Relaxed structures: In0.375Ga0.625As/In0.125Al0.875As on In0.125Ga0.875As(001)

Each layer is strained to the substrate's lattice, and an alloy is one quasirandom cell.

Bulk In0.125Al0.875As, strained in its (001) plane (In0.125Al0.875As), relaxed in r2SCAN+rVV10:
{"group": "C2", "cell": {"a": 11.41, "b": 11.41, "c": 11.453, "beta": 90.0}, "sites": [["Al", "4c", 0.1232, 0.3749, 0.8729], ["Al", "4c", 0.1233, 0.3752, 0.377], ["Al", "4c", 0.1247, 0.623, 0.6226], ["Al", "4c", 0.1247, 0.1269, 0.1272], ["Al", "4c", 0.1251, 0.1269, 0.6231], ["Al", "4c", 0.1254, 0.623, 0.127], ["Al", "4c", 0.1269, 0.8748, 0.377], ["As", "2a", 0, 0.2501, 0], ["As", "2a", 0, 0.7379, 0], ["As", "2b", 0, 0.2515, 0.5], ["As", "2b", 0, 0.7499, 0.5], ["As", "4c", 0.0008, 0.4992, 0.252], ["As", "4c", 0.006, 0.006, 0.2576], ["As", "4c", 0.2435, 0.2444, 0.2596], ["As", "4c", 0.244, 0.5063, 0.9923], ["As", "4c", 0.2494, 0.4993, 0.4981], ["As", "4c", 0.2499, 0.2499, 0.7499], ["In", "4c", 0.1271, 0.8755, 0.8729]]}

A superlattice of the two layers (20 Al, 48 As, 15 Ga and 13 In atoms), relaxed in r2SCAN:
96
Lattice="8.0681 0 0 0 8.0681 0 0 0 34.9532" pbc="T T T"
Ga 0.017 4.102 0.702
Ga 4.019 4.09 0.747
Ga 4.017 8 0.723
In 0.015 8.009 0.751
As 2.009 4.149 2.139
As 6.06 4.127 2.103
As 5.936 7.966 2.216
As 2.131 7.95 2.252
In 6.011 2.05 3.668
In 2.056 2.051 3.672
Ga 2.051 6.01 3.709
Ga 6.015 6.008 3.668
As 8.058 6.044 5.039
As 8.066 2.005 5.21
As 4.043 5.942 5.16
As 4.035 2.122 5.331
In 8.064 4.07 6.741
In 4.036 8.026 6.747
In 8.064 8.014 6.747
Ga 4.036 4.073 6.752
As 2.118 4.054 8.259
As 5.948 4.052 8.263
As 2.016 8.06 8.373
As 6.051 8.061 8.377
Ga 2.05 2.055 9.708
Ga 6.016 2.056 9.708
Ga 2.05 6.023 9.707
Ga 6.017 6.023 9.707
As 8.066 5.949 11.033
As 8.065 2.131 11.069
As 4.034 6.056 11.138
As 4.036 2.011 11.177
Ga 4.037 4.059 12.541
In 8.062 8.052 12.547
Ga 8.064 4.067 12.561
Ga 4.036 8.039 12.582
As 2.034 4.107 13.938
As 6.032 4.112 13.955
As 2.103 7.991 14.055
As 5.961 7.981 14.072
In 2.06 2.053 15.531
In 6.006 2.05 15.539
Ga 2.053 6.01 15.464
Ga 6.008 6.008 15.503
As 0.018 5.945 16.837
As 4.007 6.022 16.97
As 0.003 2.117 17.081
As 4.03 2.023 17.215
In 0.027 7.995 18.445
Al 0.024 4.1 18.453
Al 4.013 4.088 18.497
Al 4.008 7.999 18.465
As 6.064 4.173 19.83
As 2.007 4.067 19.93
As 5.958 7.939 19.905
As 2.111 8.044 20.006
Al 2.028 2.034 21.348
In 6.043 2.038 21.325
Al 2.028 6.039 21.399
Al 6.042 6.038 21.395
As 0.092 2.018 22.841
As 4.036 6.04 22.812
As 0 6.053 22.795
As 3.943 2.026 22.856
Al 0.014 4.044 24.221
Al 4.024 4.041 24.221
Al 0.013 8.061 24.221
Al 4.023 8.059 24.222
As 6.053 0.004 25.623
As 2.029 4.042 25.626
As 6.042 4.032 25.607
As 2.017 8.062 25.641
Al 2.032 2.028 27.027
Al 6.038 2.027 27.027
Al 2.031 6.043 27.025
Al 6.037 6.042 27.025
As 0.003 2.109 28.392
As 0.01 5.96 28.38
As 4.034 2.008 28.464
As 4.022 6.063 28.452
Al 4.02 4.041 29.849
Al 0.021 4.041 29.881
In 0.024 8.063 29.902
Al 4.017 8.063 29.89
As 6.038 4.115 31.221
As 2.041 4.02 31.311
As 2.124 0.018 31.443
As 5.949 7.988 31.353
Al 2.056 2.056 32.815
In 6.017 2.057 32.818
Al 2.049 6.017 32.752
Al 6.018 6.011 32.751
As 8.067 5.97 34.085
As 4.033 6.025 34.198
As 0.101 2.106 34.265
As 3.937 2.028 34.378
